Relaxed surfaces of LaNi4 (R-3m)

Miller indices refer to the conventional cell with roughly a = 4.9 Å, c = 73.1 Å. A slab's termination, or an adsorbate's site, needn't be the most stable one. Unless it was free, the lattice is the bulk crystal's, which may come from another functional.

A (0001) slab (7 La and 28 Ni atoms, net moment 8.5 μB), relaxed in r2SCAN:
35
Lattice="4.9424 0 0 -2.4712 4.2802 0 0 0 38.3126" pbc="T T F"
La 0 0 7.778
Ni 2.471 0 9.264
Ni -1.236 2.14 9.264
Ni 1.236 2.14 9.264
Ni 2.471 1.427 11.221
Ni 0 2.853 11.221
La 0 0 11.384
Ni 2.471 0 13.225
Ni -1.236 2.14 13.225
Ni 1.236 2.14 13.225
La 0 0 15.241
Ni 2.471 1.427 15.198
Ni 0 2.853 15.198
Ni 2.471 0 17.181
Ni -1.236 2.14 17.181
Ni 1.236 2.14 17.181
La 0 0 19.156
Ni 2.471 1.427 19.156
Ni 0 2.853 19.156
Ni 2.471 0 21.132
Ni -1.236 2.14 21.132
Ni 1.236 2.14 21.132
La 0 0 23.072
Ni 2.471 1.427 23.114
Ni 0 2.853 23.114
Ni 2.471 0 25.088
Ni -1.236 2.14 25.088
Ni 1.236 2.14 25.088
La 0 0 26.929
Ni 2.471 1.427 27.092
Ni 0 2.853 27.092
Ni 2.471 0 29.049
Ni -1.236 2.14 29.049
Ni 1.236 2.14 29.049
La 0 0 30.534

A (10-11) slab (21 La and 84 Ni atoms, net moment 26.5 μB), relaxed in r2SCAN with the first 39 atoms held:
105
Lattice="4.9424 0 0 -2.4712 24.4054 0 0 0 28.3373" pbc="T T F"
La 2.471 11.567 11.884
Ni 0 10.133 11.972
La 2.471 7.996 12.093
Ni 0 6.17 12.199
La 2.471 4.153 12.318
Ni 0 2.221 12.431
La 2.471 0.25 12.546
Ni 2.471 22.685 12.662
La 0 20.753 12.775
Ni 2.471 18.736 12.894
La 0 16.91 13
Ni 2.471 14.773 13.121
La 0 13.339 13.209
Ni 0 8.25 13.507
Ni 0 4.288 13.739
Ni 0 0.334 13.971
Ni 1.232 10.258 14.102
Ni 3.71 10.258 14.102
Ni 2.471 20.786 14.202
Ni 1.236 6.295 14.337
Ni 3.706 6.295 14.337
Ni 2.471 16.817 14.435
Ni 1.236 2.346 14.568
Ni 3.707 2.346 14.568
Ni -1.236 22.81 14.798
Ni 1.236 22.81 14.798
Ni 2.471 8.339 14.931
Ni -1.236 18.861 15.029
Ni 1.236 18.861 15.029
Ni 2.471 4.37 15.164
Ni -1.232 14.898 15.264
Ni 1.232 14.898 15.264
Ni 2.471 0.417 15.395
Ni 0 20.868 15.627
Ni 0 16.906 15.859
Ni 2.471 10.384 16.244
La 0 11.817 16.157
La 0 8.246 16.366
Ni 2.471 6.42 16.472
La 0 4.036 8.036
La 0 8.069 7.966
Ni 2.471 6.06 8.064
La 0 0.027 8.275
Ni 2.471 2.012 8.275
La 2.471 20.447 8.506
Ni 0 22.437 8.509
La 2.471 16.492 8.727
Ni 0 18.43 8.761
La 2.471 12.71 8.859
Ni 0 14.382 9.012
Ni 2.471 8.116 9.268
Ni 2.471 4.085 9.417
Ni 2.471 0.094 9.671
Ni 1.25 10.098 9.878
Ni 3.692 10.098 9.878
Ni 0 20.515 9.898
Ni 1.219 6.09 10.051
Ni 3.724 6.09 10.051
Ni 0 16.491 10.156
Ni 1.22 2.122 10.276
Ni 3.722 2.122 10.276
Ni -1.251 22.554 10.512
Ni 1.251 22.554 10.512
Ni 0 8.124 10.624
Ni -1.254 18.578 10.744
Ni 1.254 18.578 10.744
Ni 0 4.141 10.82
Ni -1.269 14.562 10.978
Ni 1.269 14.562 10.978
Ni 0 0.172 11.053
Ni 2.471 20.603 11.284
Ni 2.471 16.61 11.505
La 0 4.417 16.56
La 0 0.497 16.793
Ni 2.471 2.479 16.769
La 2.471 20.978 17.03
Ni 0 22.937 16.987
Ni 0 18.983 17.237
La 2.471 13.552 17.305
La 2.471 17.121 17.264
Ni 0 15.009 17.399
Ni 2.471 8.725 18.209
Ni 2.471 4.637 18.359
Ni 1.228 10.763 18.407
Ni 3.715 10.763 18.407
Ni 2.471 0.608 18.611
Ni 1.237 6.68 18.568
Ni 3.706 6.68 18.568
Ni 1.221 2.639 18.827
Ni 3.722 2.639 18.827
Ni 0 8.743 18.911
Ni 0 12.861 18.946
Ni 0 20.964 18.874
Ni 0 4.694 19.127
Ni 0 16.935 19.139
Ni -1.246 23.014 19.055
Ni 1.246 23.014 19.055
Ni -1.249 18.974 19.31
Ni 1.249 18.974 19.31
Ni 0 0.647 19.372
Ni -1.249 14.883 19.451
Ni 1.249 14.883 19.451
Ni 2.471 21.023 19.617
Ni 2.471 16.919 19.858
La 2.471 12.082 20.346

A (01-12) slab (21 La and 84 Ni atoms, net moment 27.2 μB), relaxed in r2SCAN with the first 38 atoms held:
105
Lattice="4.9424 0 0 0 24.5301 0 0 0 28.8022" pbc="T T F"
La 2.471 15.33 12.071
Ni 0 17.147 12.285
Ni 0 6.554 12.48
La 2.471 19.154 12.519
Ni 0 21.076 12.744
La 2.471 23.036 12.974
Ni 0 0.467 13.203
La 2.471 2.389 13.428
Ni 0 14.988 13.468
Ni 0 4.396 13.663
La 2.471 6.212 13.876
Ni 1.239 12.955 13.95
Ni 3.704 12.955 13.95
Ni 0 18.937 13.93
Ni 0 8.338 14.129
La 2.471 9.766 14.292
Ni 1.235 16.898 14.409
Ni 3.707 16.898 14.409
Ni 0 22.87 14.391
Ni 0 2.274 14.851
Ni 2.471 14.828 14.885
Ni 1.236 20.827 14.87
Ni 3.707 20.827 14.87
Ni 1.236 0.218 15.329
Ni 3.707 0.218 15.329
Ni 0 6.217 15.313
Ni 2.471 18.771 15.347
Ni 1.236 4.147 15.789
Ni 3.706 4.147 15.789
Ni 2.471 22.705 15.808
La 0 11.279 15.906
Ni 2.471 12.706 16.07
Ni 1.232 8.09 16.249
Ni 3.71 8.09 16.249
Ni 2.471 2.107 16.268
La 0 14.833 16.322
Ni 2.471 16.649 16.536
Ni 2.471 6.056 16.731
La 0 15.505 7.965
Ni 2.471 17.495 8.166
La 0 19.529 8.251
Ni 2.471 21.526 8.61
La 0 23.519 8.723
Ni 2.471 0.964 9.074
La 0 2.968 9.187
Ni 2.471 15.361 9.229
La 0 10.804 9.404
Ni 2.471 4.952 9.553
Ni 2.471 19.388 9.63
La 0 6.936 9.703
Ni 1.245 13.359 9.802
Ni 3.698 13.359 9.802
Ni 2.471 9.157 10.071
Ni 1.219 17.348 10.147
Ni 3.724 17.348 10.147
Ni 2.471 23.363 10.111
Ni 2.471 2.802 10.57
Ni 0 15.283 10.631
Ni 1.22 21.3 10.599
Ni 3.723 21.3 10.599
Ni 2.471 6.833 11.034
Ni 0 19.251 11.024
Ni 1.22 0.727 11.064
Ni 3.722 0.727 11.064
Ni 1.221 4.688 11.526
Ni 3.722 4.688 11.526
Ni 0 23.205 11.485
La 2.471 11.652 11.701
Ni 0 2.632 11.941
Ni 0 13.17 11.854
Ni 1.198 8.653 11.993
Ni 3.745 8.653 11.993
La 0 18.646 16.755
Ni 2.471 20.555 17.061
La 0 22.538 17.199
Ni 2.471 24.496 17.507
La 0 1.925 17.66
Ni 2.471 14.465 17.728
Ni 2.471 3.899 17.963
La 0 5.833 18.107
Ni 1.245 12.429 18.149
Ni 3.697 12.429 18.149
Ni 2.471 7.776 18.342
Ni 1.221 16.327 18.644
Ni 3.721 16.327 18.644
Ni 2.471 18.347 18.553
La 0 9.566 18.901
Ni 2.471 22.3 18.99
Ni 0 14.309 19.057
Ni 1.218 20.289 19.109
Ni 3.724 20.289 19.109
Ni 0 18.24 19.35
Ni 2.471 1.712 19.454
Ni 1.218 24.234 19.562
Ni 3.724 24.234 19.562
Ni 0 22.206 19.814
Ni 2.471 5.644 19.851
Ni 1.215 3.646 20.006
Ni 3.727 3.646 20.006
Ni 0 12.224 20.117
Ni 0 1.613 20.289
Ni 1.236 7.58 20.364
Ni 3.706 7.58 20.364
La 2.471 14.129 20.378
Ni 0 5.575 20.711

A (01-15) slab (21 La and 84 Ni atoms, net moment 27.6 μB), relaxed in r2SCAN with the first 37 atoms held:
105
Lattice="4.9424 0 0 2.4712 25.3865 0 0 0 27.7015" pbc="T T F"
La 2.471 1.432 11.666
Ni 4.942 12.479 11.928
Ni 2.471 22.773 11.968
Ni 3.707 20.666 12.094
Ni 6.178 20.666 12.094
Ni 4.942 18.571 12.224
Ni 4.942 3.486 12.271
La 2.471 14.418 12.495
La 2.471 4.866 12.671
Ni 4.942 10.153 12.733
Ni 1.239 8.067 12.867
Ni 3.704 8.067 12.867
Ni 4.942 16.275 13.039
Ni 4.942 1.196 13.083
Ni 3.707 24.462 13.206
Ni 6.177 24.462 13.206
Ni 4.942 22.371 13.337
La 2.471 18.17 13.593
Ni 4.942 13.969 13.85
Ni 1.235 11.878 13.981
Ni 3.707 11.878 13.981
Ni 2.471 9.757 14.104
Ni 4.942 20.065 14.148
Ni 1.232 2.886 14.32
Ni 3.71 2.886 14.32
Ni 2.471 0.801 14.454
La 4.942 6.088 14.516
La 2.471 21.922 14.692
Ni 2.471 7.467 14.916
Ni 4.942 17.769 14.963
Ni 3.707 15.674 15.093
Ni 6.178 15.674 15.093
Ni 2.471 13.567 15.219
Ni 4.942 23.861 15.259
La 4.942 9.521 15.521
La 4.942 0.229 15.774
Ni 2.471 11.276 16.036
La 4.942 2.839 7.788
Ni 2.471 13.606 8.011
Ni 3.706 21.834 8.067
Ni 6.178 21.834 8.067
Ni 4.942 23.902 8.1
Ni 2.471 19.758 8.239
Ni 2.471 4.635 8.369
La 4.942 15.522 8.383
Ni 2.471 11.403 8.771
Ni 1.249 9.334 8.905
Ni 3.694 9.334 8.905
Ni 2.471 23.705 8.868
Ni 2.471 17.514 8.99
Ni 1.252 0.327 9.094
Ni 3.69 0.327 9.094
Ni 2.471 2.395 9.06
La 4.942 19.426 9.425
Ni 2.471 15.232 9.71
Ni 4.942 11.087 9.813
Ni 3.72 13.118 9.913
Ni 6.165 13.118 9.913
La 2.471 7.087 9.992
Ni 2.471 21.33 10.04
Ni 4.942 2.019 10.319
Ni 1.228 4.103 10.273
Ni 3.714 4.103 10.273
La 4.942 23.15 10.598
Ni 2.471 19.01 10.822
Ni 4.942 8.74 10.851
Ni 3.718 16.904 10.957
Ni 6.167 16.904 10.957
Ni 4.942 14.829 11.072
Ni 2.471 25.043 11.099
La 2.471 10.623 11.407
Ni 3.718 19.465 16.228
Ni 6.167 19.465 16.228
Ni 4.942 21.559 16.159
Ni 2.471 2.312 16.347
Ni 2.471 17.344 16.362
La 4.942 13.188 16.583
La 4.942 3.755 16.767
Ni 2.471 8.866 16.861
Ni 1.277 6.747 16.985
Ni 3.666 6.747 16.985
Ni 2.471 15.011 17.139
Ni 2.471 0.025 17.209
Ni 3.724 23.291 17.334
Ni 6.161 23.291 17.334
Ni 2.471 21.182 17.505
La 4.942 16.91 17.756
Ni 4.942 8.435 18.126
Ni 1.208 10.597 18.064
Ni 3.734 10.597 18.064
Ni 2.471 18.855 18.185
Ni 1.229 1.787 18.332
Ni 3.713 1.787 18.332
Ni 2.471 12.607 18.311
Ni 2.471 25.105 18.55
Ni 4.942 6.092 18.848
La 4.942 20.766 18.831
Ni 2.471 16.587 18.929
La 2.471 4.587 19.049
Ni 4.942 12.41 19.068
Ni 3.704 14.486 19.106
Ni 6.181 14.486 19.106
Ni 2.471 22.817 19.257
La 2.471 8.488 19.48
La 4.942 24.751 19.786

A (01-15) slab (21 La and 84 Ni atoms, net moment 27.3 μB), relaxed in r2SCAN:
105
Lattice="4.9424 0 0 2.4712 25.3865 0 0 0 27.7106" pbc="T T F"
La 4.942 7.314 7.927
Ni 1.23 1.276 8.336
Ni 3.712 1.276 8.336
Ni 2.471 3.35 8.339
Ni 2.471 18.266 8.296
La 4.942 11.218 8.401
Ni 2.471 24.565 8.511
Ni 2.471 9.694 8.578
La 4.942 20.272 8.661
Ni 4.942 3.181 9.066
Ni 2.471 16.04 9.079
Ni 3.689 13.924 9.212
Ni 6.196 13.924 9.212
Ni 1.267 5.185 9.306
Ni 3.676 5.185 9.306
Ni 2.471 7.355 9.288
Ni 2.471 22.296 9.251
La 4.942 24.218 9.658
Ni 4.942 15.786 9.994
Ni 2.471 19.979 9.954
Ni 3.721 17.843 10.182
Ni 6.164 17.843 10.182
Ni 4.942 0.737 10.308
Ni 1.197 9.035 10.438
Ni 3.746 9.035 10.438
Ni 4.942 6.906 10.535
La 2.471 2.561 10.832
La 2.471 11.942 10.798
Ni 2.471 23.802 11.087
Ni 4.942 13.532 11.188
Ni 3.716 21.68 11.208
Ni 6.168 21.68 11.208
Ni 4.942 4.452 11.289
Ni 4.942 19.587 11.331
La 2.471 15.469 11.741
La 2.471 6.224 11.864
Ni 4.942 2.181 12.247
Ni 4.942 17.245 12.198
Ni 1.244 0.093 12.347
Ni 3.699 0.093 12.347
Ni 4.942 23.387 12.436
Ni 4.942 8.336 12.471
La 2.471 19.209 12.763
La 2.471 9.595 13.033
Ni 4.942 14.986 13.102
Ni 4.942 5.997 13.204
Ni 3.692 12.925 13.214
Ni 6.193 12.925 13.214
Ni 4.942 21.096 13.289
Ni 1.231 3.886 13.409
Ni 3.712 3.886 13.409
Ni 2.471 1.796 13.606
La 2.471 22.981 13.855
Ni 4.942 18.779 14.105
Ni 3.702 16.69 14.302
Ni 6.183 16.69 14.302
Ni 4.942 24.866 14.422
Ni 1.221 7.65 14.497
Ni 3.722 7.65 14.497
Ni 2.471 14.579 14.507
Ni 2.471 5.59 14.609
La 4.942 10.981 14.677
La 4.942 1.367 14.948
Ni 2.471 12.239 15.24
Ni 4.942 22.575 15.275
Ni 3.715 20.483 15.363
Ni 6.17 20.483 15.363
Ni 2.471 3.331 15.513
Ni 2.471 18.394 15.464
La 4.942 14.351 15.846
La 4.942 5.107 15.97
Ni 2.471 0.989 16.38
Ni 2.471 16.124 16.421
Ni 2.471 7.043 16.522
Ni 3.716 24.282 16.502
Ni 6.168 24.282 16.502
Ni 2.471 22.16 16.623
La 4.942 8.634 16.912
La 4.942 18.014 16.879
Ni 2.471 13.67 17.175
Ni 1.275 11.541 17.273
Ni 3.668 11.541 17.273
Ni 2.471 19.839 17.402
Ni 1.25 2.732 17.528
Ni 3.692 2.732 17.528
Ni 2.471 4.789 17.717
Ni 4.942 0.596 17.757
La 4.942 21.744 18.053
Ni 4.942 13.22 18.422
Ni 3.738 15.391 18.405
Ni 6.147 15.391 18.405
Ni 1.218 6.652 18.499
Ni 3.724 6.652 18.499
Ni 2.471 23.666 18.459
Ni 4.942 4.535 18.631
Ni 2.471 17.395 18.644
La 2.471 0.303 19.05
Ni 4.942 10.882 19.132
Ni 2.471 21.397 19.2
La 2.471 9.358 19.31
Ni 4.942 2.309 19.414
Ni 4.942 17.225 19.371
Ni 3.701 19.299 19.375
Ni 6.183 19.299 19.375
La 2.471 13.262 19.784

A (01-18) slab (21 La and 84 Ni atoms, net moment 29 μB), relaxed in r2SCAN with the first 35 atoms held:
105
Lattice="4.9424 0 0 0 26.9047 0 0 0 26.9406" pbc="T T F"
La 2.471 25.089 11.696
Ni 2.471 8.963 12.023
Ni 0 2.375 12.084
Ni 1.235 4.462 12.274
Ni 3.707 4.462 12.274
La 0 16.247 12.28
Ni 2.471 6.576 12.476
Ni 0 26.877 12.534
La 0 10.266 12.629
Ni 2.471 20.292 12.6
Ni 1.236 22.393 12.796
Ni 3.707 22.393 12.796
Ni 0 24.484 12.988
Ni 2.471 17.903 13.057
Ni 1.232 13.4 13.312
Ni 3.71 13.4 13.312
La 2.471 1.724 13.355
Ni 2.471 15.481 13.497
Ni 0 5.976 13.771
La 0 19.733 13.913
Ni 1.239 8.058 13.956
Ni 3.704 8.058 13.956
Ni 0 3.554 14.211
Ni 2.471 23.878 14.28
Ni 1.236 25.969 14.471
Ni 3.707 25.969 14.471
La 2.471 11.192 14.639
Ni 0 1.166 14.668
Ni 2.471 21.485 14.734
Ni 0 14.881 14.792
La 2.471 5.21 14.987
Ni 1.236 16.996 14.994
Ni 3.706 16.996 14.994
Ni 0 12.494 15.245
Ni 2.471 19.082 15.184
La 2.471 9.169 7.544
La 0 26.809 7.925
Ni 2.471 4.151 8.341
Ni 0 10.634 8.307
Ni 1.242 6.279 8.471
Ni 3.7 6.279 8.471
La 2.471 17.875 8.472
Ni 2.471 1.774 8.721
Ni 0 8.304 8.693
Ni 0 22.092 8.85
Ni 1.244 24.198 8.987
Ni 3.698 24.198 8.987
Ni 2.471 26.269 9.109
Ni 0 19.728 9.244
La 0 3.604 9.389
Ni 1.218 15.275 9.583
Ni 3.725 15.275 9.583
Ni 0 17.331 9.618
Ni 2.471 7.802 9.871
La 2.471 21.583 9.939
Ni 1.232 9.854 10.143
Ni 3.71 9.854 10.143
La 0 12.902 10.242
Ni 2.471 5.366 10.354
Ni 0 25.727 10.384
Ni 1.225 0.897 10.575
Ni 3.718 0.897 10.575
Ni 2.471 2.988 10.77
Ni 2.471 16.744 10.95
Ni 0 23.31 10.869
Ni 1.247 18.843 11.102
Ni 3.696 18.843 11.102
La 0 7.009 11.165
Ni 0 20.926 11.285
Ni 2.471 14.335 11.415
La 0 23.262 15.568
Ni 0 7.117 15.852
Ni 2.471 0.514 15.985
La 2.471 14.476 16.113
Ni 1.227 2.611 16.161
Ni 3.716 2.611 16.161
Ni 0 4.705 16.326
Ni 2.471 25.004 16.398
Ni 0 18.444 16.485
Ni 1.242 20.559 16.655
Ni 3.7 20.559 16.655
Ni 0 16.087 16.904
La 2.471 8.556 17.024
Ni 1.239 11.603 17.125
Ni 3.703 11.603 17.125
Ni 2.471 22.53 17.133
La 0 26.768 17.301
Ni 0 13.654 17.394
Ni 2.471 4.127 17.644
Ni 1.253 6.183 17.684
Ni 3.689 6.183 17.684
Ni 2.471 1.732 18.016
La 2.471 18 17.963
Ni 0 22.1 18.032
Ni 1.228 24.182 18.273
Ni 3.714 24.182 18.273
Ni 2.471 26.289 18.404
Ni 0 19.706 18.472
Ni 2.471 13.159 18.564
La 0 3.571 18.796
Ni 1.232 15.187 18.788
Ni 3.71 15.187 18.788
Ni 0 17.29 18.891
Ni 2.471 10.829 18.963
La 0 12.3 19.726

A (10-14) slab (21 La and 84 Ni atoms, net moment 26 μB), relaxed in r2SCAN:
105
Lattice="4.9424 0 0 0 25.0231 0 0 0 27.8014" pbc="T T F"
Ni 2.471 11.392 8.043
La 2.471 5.003 8.115
La 0 10.071 8.108
Ni 2.471 17.659 8.084
Ni 1.233 19.715 8.203
Ni 3.71 19.715 8.203
Ni 0 3.037 8.523
Ni 0 21.797 8.487
La 2.471 0.96 8.809
Ni 0 17.776 8.831
Ni 2.471 13.632 8.911
Ni 1.255 15.761 8.953
Ni 3.688 15.761 8.953
Ni 0 24.021 9.346
Ni 0 5.259 9.409
La 2.471 22.062 9.649
Ni 1.217 7.31 9.691
Ni 3.726 7.31 9.691
Ni 0 13.889 9.719
Ni 1.222 11.833 9.963
Ni 3.721 11.833 9.963
Ni 0 1.283 10.15
Ni 0 20.145 10.203
Ni 1.253 3.379 10.474
Ni 3.689 3.379 10.474
La 2.471 18.267 10.62
Ni 2.471 5.486 10.719
Ni 0 16.326 10.954
Ni 0 22.413 11.094
Ni 1.246 24.516 11.328
Ni 3.696 24.516 11.328
La 0 9.109 11.395
La 2.471 14.537 11.436
Ni 2.471 1.575 11.527
Ni 2.471 7.686 11.743
Ni 0 12.548 11.907
Ni 0 18.576 12.042
La 0 5.607 12.214
Ni 1.241 20.667 12.263
Ni 3.702 20.667 12.263
La 2.471 11.068 12.355
Ni 2.471 22.744 12.466
Ni 2.471 3.812 12.575
Ni 0 14.743 12.875
La 0 1.845 13.004
Ni 1.238 16.821 13.107
Ni 3.704 16.821 13.107
Ni 2.471 18.902 13.403
Ni 2.471 24.986 13.432
Ni 2.471 6.065 13.551
Ni 1.236 8.135 13.804
Ni 3.706 8.135 13.804
La 0 23.071 13.901
Ni 1.236 12.983 13.998
Ni 3.706 12.983 13.998
Ni 2.471 15.053 14.25
Ni 2.471 2.216 14.398
Ni 2.471 21.156 14.37
Ni 1.238 4.297 14.694
Ni 3.704 4.297 14.694
La 0 19.273 14.798
Ni 0 6.375 14.926
Ni 2.471 17.306 15.227
Ni 2.471 23.398 15.335
La 2.471 10.05 15.446
Ni 1.241 0.451 15.539
Ni 3.702 0.451 15.539
La 0 15.512 15.588
Ni 0 2.542 15.76
Ni 0 8.57 15.894
Ni 2.471 13.432 16.058
Ni 2.471 19.543 16.275
La 2.471 6.582 16.366
La 0 12.01 16.407
Ni 1.246 21.625 16.473
Ni 3.696 21.625 16.473
Ni 0 23.728 16.708
Ni 0 4.792 16.847
Ni 2.471 15.632 17.082
La 2.471 2.851 17.181
Ni 1.253 17.739 17.328
Ni 3.689 17.739 17.328
Ni 0 0.973 17.599
Ni 0 19.835 17.651
Ni 1.222 9.285 17.838
Ni 3.721 9.285 17.838
Ni 0 7.23 18.083
Ni 1.217 13.808 18.111
Ni 3.726 13.808 18.111
La 2.471 24.079 18.152
Ni 0 15.859 18.393
Ni 0 22.12 18.456
Ni 1.255 5.358 18.848
Ni 3.688 5.358 18.848
Ni 2.471 7.486 18.89
Ni 0 3.342 18.971
La 2.471 20.158 18.992
Ni 0 18.081 19.279
Ni 0 24.345 19.314
Ni 1.233 1.404 19.598
Ni 3.71 1.404 19.598
Ni 2.471 3.459 19.717
La 0 11.047 19.694
La 2.471 16.115 19.686
Ni 2.471 9.726 19.759

A (1 0 -1 10) slab (21 La and 84 Ni atoms, net moment 28.7 μB), relaxed in r2SCAN:
105
Lattice="4.9424 0 0 0 28.2338 0 0 0 26.4629" pbc="T T F"
La 0.009 3.378 7.858
Ni 2.481 17.121 8.181
Ni 0.009 8.071 8.436
Ni 2.481 19.538 8.364
La 0.009 22.107 8.404
Ni 1.235 15.028 8.454
Ni 3.726 15.028 8.454
Ni 0.009 10.526 8.63
Ni 1.26 5.998 8.728
Ni 3.701 5.998 8.728
Ni 2.481 1.42 8.832
Ni 2.481 27.131 8.769
Ni 0.009 12.97 8.88
Ni 2.481 3.911 9.005
La 0.009 17.752 9.091
Ni 1.238 25.003 9.218
Ni 3.723 25.003 9.218
La 2.481 8.829 9.311
La 0.009 28.004 9.55
Ni 2.481 13.448 9.7
Ni 1.254 20.535 10.117
Ni 3.708 20.535 10.117
Ni 0.009 4.58 10.244
Ni 2.481 15.976 10.263
Ni 1.252 11.527 10.369
Ni 3.709 11.527 10.369
Ni 2.481 18.415 10.428
Ni 0.009 7.038 10.52
Ni 1.233 2.526 10.582
Ni 3.728 2.526 10.582
Ni 0.009 9.442 10.711
Ni 2.481 26.279 10.899
Ni 2.481 0.461 10.995
La 2.481 22.948 11.069
La 0.009 14.332 11.223
La 2.481 5.379 11.475
La 0.009 25.046 11.643
Ni 0.009 19.166 11.657
Ni 2.481 10.164 11.949
Ni 0.009 21.618 11.926
Ni 1.237 17.119 12.056
Ni 3.724 17.119 12.056
Ni 0.009 1.159 12.168
Ni 2.481 12.64 12.174
Ni 1.249 8.134 12.322
Ni 3.712 8.134 12.322
Ni 0.009 3.615 12.474
Ni 2.481 15.066 12.5
Ni 0.009 6.059 12.739
Ni 1.246 27.411 12.653
Ni 3.715 27.411 12.653
La 2.481 19.804 12.994
La 0.009 10.924 13.2
La 2.481 2.044 13.407
Ni 0.009 15.79 13.661
Ni 1.246 22.672 13.748
Ni 3.715 22.672 13.748
Ni 2.481 6.782 13.9
Ni 0.009 18.233 13.926
Ni 1.249 13.714 14.078
Ni 3.712 13.714 14.078
Ni 2.481 9.208 14.226
Ni 0.009 20.689 14.232
Ni 1.237 4.729 14.344
Ni 3.724 4.729 14.344
Ni 0.009 0.231 14.475
Ni 2.481 11.684 14.451
Ni 0.009 2.683 14.743
La 0.009 25.036 14.757
La 2.481 16.47 14.926
La 0.009 7.517 15.177
La 2.481 27.134 15.331
Ni 2.481 21.388 15.405
Ni 2.481 23.803 15.501
Ni 0.009 12.407 15.689
Ni 1.233 19.323 15.819
Ni 3.728 19.323 15.819
Ni 0.009 14.811 15.88
Ni 2.481 3.434 15.973
Ni 1.252 10.321 16.031
Ni 3.709 10.321 16.031
Ni 2.481 5.873 16.137
Ni 0.009 17.269 16.156
Ni 1.254 1.313 16.283
Ni 3.708 1.313 16.283
Ni 2.481 8.401 16.7
La 0.009 22.078 16.851
La 2.481 13.02 17.089
Ni 1.238 25.079 17.182
Ni 3.723 25.079 17.182
La 0.009 4.096 17.309
Ni 2.481 17.938 17.395
Ni 0.009 8.879 17.52
Ni 2.481 20.429 17.568
Ni 2.481 22.951 17.631
Ni 1.26 15.85 17.672
Ni 3.701 15.85 17.672
Ni 0.009 11.322 17.77
Ni 1.235 6.82 17.946
Ni 3.726 6.82 17.946
Ni 2.481 2.31 18.037
Ni 0.009 13.777 17.964
La 0.009 27.975 17.997
Ni 2.481 4.728 18.219
La 0.009 18.471 18.542

A (1 0 -1 10) slab (21 La and 84 Ni atoms, net moment 28.1 μB), relaxed in r2SCAN with the first 39 atoms held:
105
Lattice="4.9424 0 0 0 28.2338 0 0 0 26.6458" pbc="T T F"
Ni 0 6.382 11.439
Ni 2.471 23.187 11.514
Ni 1.235 1.873 11.595
Ni 3.707 1.873 11.595
Ni 2.471 25.612 11.747
Ni 0 14.181 11.827
Ni 1.236 21.123 11.896
Ni 3.707 21.123 11.896
Ni 0 16.628 12.048
Ni 2.471 28.047 11.974
Ni 1.232 12.122 12.209
Ni 3.71 12.122 12.209
Ni 0 19.049 12.283
La 2.471 4.532 12.517
La 0 23.908 12.745
La 2.471 15.05 12.972
Ni 0 0.533 13.206
Ni 1.232 7.46 13.281
Ni 3.71 7.46 13.281
Ni 0 2.954 13.441
Ni 2.471 19.769 13.515
Ni 1.236 26.693 13.594
Ni 3.707 26.693 13.594
Ni 0 5.401 13.662
Ni 2.471 22.204 13.742
Ni 1.235 17.709 13.894
Ni 3.707 17.709 13.894
Ni 2.471 24.629 13.976
Ni 0 13.2 14.051
Ni 0 15.618 14.293
La 0 9.782 14.403
La 2.471 1.211 14.463
La 0 20.534 14.72
La 2.471 11.963 14.78
Ni 2.471 6.127 14.89
Ni 2.471 8.545 15.132
Ni 0 25.35 15.207
Ni 1.236 4.036 15.289
Ni 3.706 4.036 15.289
Ni 0 21.067 7.987
Ni 1.209 27.965 8.067
Ni 3.734 27.965 8.067
Ni 0 23.496 8.195
Ni 1.249 19.005 8.285
Ni 3.693 19.005 8.285
Ni 2.471 12.031 8.412
Ni 0 25.908 8.426
Ni 2.471 14.486 8.509
La 0 2.411 8.743
Ni 2.471 16.948 8.727
Ni 1.224 9.98 8.8
Ni 3.718 9.98 8.8
La 2.471 21.807 8.897
La 0 12.863 9.135
Ni 2.471 26.438 9.305
La 2.471 7.466 9.527
Ni 0 17.441 9.557
Ni 1.236 5.199 9.71
Ni 3.706 5.199 9.71
Ni 2.471 0.783 9.766
Ni 1.242 24.504 9.928
Ni 3.701 24.504 9.928
Ni 2.471 3.191 9.995
Ni 0 19.985 10.074
Ni 1.226 15.527 10.221
Ni 3.716 15.527 10.221
Ni 0 22.402 10.272
Ni 2.471 11.036 10.507
Ni 2.471 13.441 10.62
La 0 27.3 10.774
La 2.471 18.376 11.028
Ni 0 3.901 11.232
La 0 9.596 11.216
Ni 0 27.771 15.426
Ni 2.471 16.343 15.516
Ni 1.248 23.296 15.611
Ni 3.694 23.296 15.611
Ni 0 1.993 15.676
Ni 2.471 18.782 15.723
Ni 1.224 14.291 15.907
Ni 3.718 14.291 15.907
Ni 2.471 21.237 15.985
La 0 6.703 16.257
Ni 0 12.031 16.273
La 2.471 26.126 16.52
Ni 1.245 9.916 16.819
Ni 3.698 9.916 16.819
La 0 17.167 16.816
Ni 2.471 2.679 16.913
Ni 2.471 5.155 17.077
Ni 1.246 0.604 17.22
Ni 3.696 0.604 17.22
Ni 0 21.895 17.206
Ni 2.471 7.69 17.349
Ni 0 24.348 17.369
Ni 1.228 19.841 17.516
Ni 3.714 19.841 17.516
Ni 0 26.748 17.541
Ni 2.471 15.333 17.655
Ni 2.471 17.739 17.832
La 0 3.252 18.043
La 0 13.501 18.232
Ni 0 8.595 18.312
La 2.471 22.56 18.325
La 2.471 9.213 19.309
